Relaxed surfaces of Ti2C (Fd-3m)

Miller indices refer to the conventional cell with roughly a = 8.6 Å. A slab's termination, or an adsorbate's site, needn't be the most stable one. Unless it was free, the lattice is the bulk crystal's, which may come from another functional.

A (111) slab (24 C and 48 Ti atoms), relaxed in r2SCAN with the first 30 atoms held:
72
Lattice="6.0957 0 0 0 10.5581 0 0 0 29.6314" pbc="T T F"
C 4.572 0.88 12.327
C 0 3.519 12.327
C 3.048 3.519 12.327
C 1.524 6.159 12.327
C 0 8.798 12.327
C 3.048 8.798 12.327
Ti 3.125 1.804 13.54
Ti 6.019 1.804 13.54
Ti 4.572 4.31 13.54
Ti 1.524 4.399 13.477
Ti 0.077 7.083 13.54
Ti 2.971 7.083 13.54
Ti 1.524 9.589 13.54
Ti 4.572 9.678 13.477
C 4.572 2.64 14.816
C 1.524 7.919 14.816
Ti 4.572 0.969 16.091
Ti 3.125 3.475 16.091
Ti 6.019 3.475 16.091
Ti 1.524 6.248 16.091
Ti 0.077 8.754 16.091
Ti 2.971 8.754 16.091
Ti 1.524 0.88 16.154
Ti 4.572 6.159 16.154
C 0 1.76 17.304
C 3.048 1.76 17.304
C 4.572 4.399 17.304
C 0 7.039 17.304
C 3.048 7.039 17.304
C 1.524 9.678 17.304
Ti 1.517 0.946 8.669
Ti 4.577 0.976 8.68
Ti 0.019 3.391 8.662
Ti 3.02 3.376 8.661
Ti 1.523 6.085 8.712
Ti 4.575 6.152 8.711
Ti 0.003 8.83 8.719
Ti 3.046 8.828 8.72
C 3.056 7.01 9.73
C 6.089 7.013 9.732
C 1.524 4.357 9.796
C 4.572 9.717 9.77
C 1.525 9.753 9.761
Ti 4.572 7.967 11.033
Ti 1.523 2.725 11.099
Ti 0.087 5.259 11.074
Ti 2.962 5.258 11.073
Ti 1.524 7.916 11.071
Ti 3.093 10.5 11.076
Ti 6.051 10.5 11.077
Ti 4.572 2.647 11.156
Ti 1.523 2.554 18.533
Ti 4.572 2.632 18.475
Ti 0.087 0.02 18.558
Ti 2.962 0.021 18.558
Ti 3.093 5.337 18.555
Ti 6.051 5.337 18.555
Ti 1.524 7.921 18.56
Ti 4.572 7.87 18.599
C 1.524 0.922 19.836
C 1.525 6.084 19.871
C 4.572 6.12 19.861
C 3.056 8.827 19.901
C 6.089 8.825 19.9
Ti 0.003 7.007 20.912
Ti 3.046 7.009 20.911
Ti 4.575 9.686 20.92
Ti 1.523 9.752 20.92
Ti 0.019 1.888 20.969
Ti 3.02 1.903 20.97
Ti 1.517 4.333 20.962
Ti 4.577 4.303 20.951

A (311) slab (16 C and 32 Ti atoms), relaxed in r2SCAN with the first 17 atoms held:
48
Lattice="6.0957 0 0 -3.0479 10.1086 0 0 0 25.7632" pbc="T T F"
C -1.524 7.811 11.249
Ti -0.077 9.213 11.849
Ti 3.125 9.213 11.849
Ti 4.572 4.228 11.882
Ti 1.524 4.182 11.981
C 1.524 0.459 12.548
C 0 5.514 12.548
C 3.048 5.514 12.548
Ti -1.524 6.846 13.116
Ti 0.077 1.815 13.248
Ti 2.971 1.815 13.248
Ti 1.524 6.799 13.215
C 1.524 3.216 13.848
Ti 0.077 4.618 14.449
Ti 2.971 4.618 14.449
Ti -1.524 9.742 14.481
Ti 1.524 9.696 14.58
C 1.524 9.854 7.523
Ti -0.126 0.979 8.123
Ti 3.174 0.979 8.123
C 4.572 2.405 8.641
Ti 1.524 8.885 9.238
Ti -0.114 3.674 9.423
Ti 3.162 3.674 9.423
Ti -1.524 8.814 9.402
C -1.524 5.108 9.864
C 3.056 0.011 9.959
C 6.087 0.011 9.959
Ti 1.524 1.311 10.606
Ti 4.572 1.402 10.608
Ti -0.075 6.383 10.657
Ti 3.123 6.383 10.657
C 1.524 5.978 15.129
C -0.001 0.931 15.178
C 3.049 0.931 15.178
Ti 1.524 2.279 15.693
Ti 4.572 2.234 15.781
Ti 0.059 7.323 15.816
Ti 2.989 7.323 15.816
C 1.524 8.726 16.435
Ti 3.165 0.019 17.041
Ti 5.979 0.019 17.041
Ti 1.524 5.142 17.024
Ti -1.524 5.162 17.024
C -0.016 6.366 17.78
C 3.064 6.366 17.78
Ti -1.524 7.727 18.128
Ti 1.524 7.693 18.232
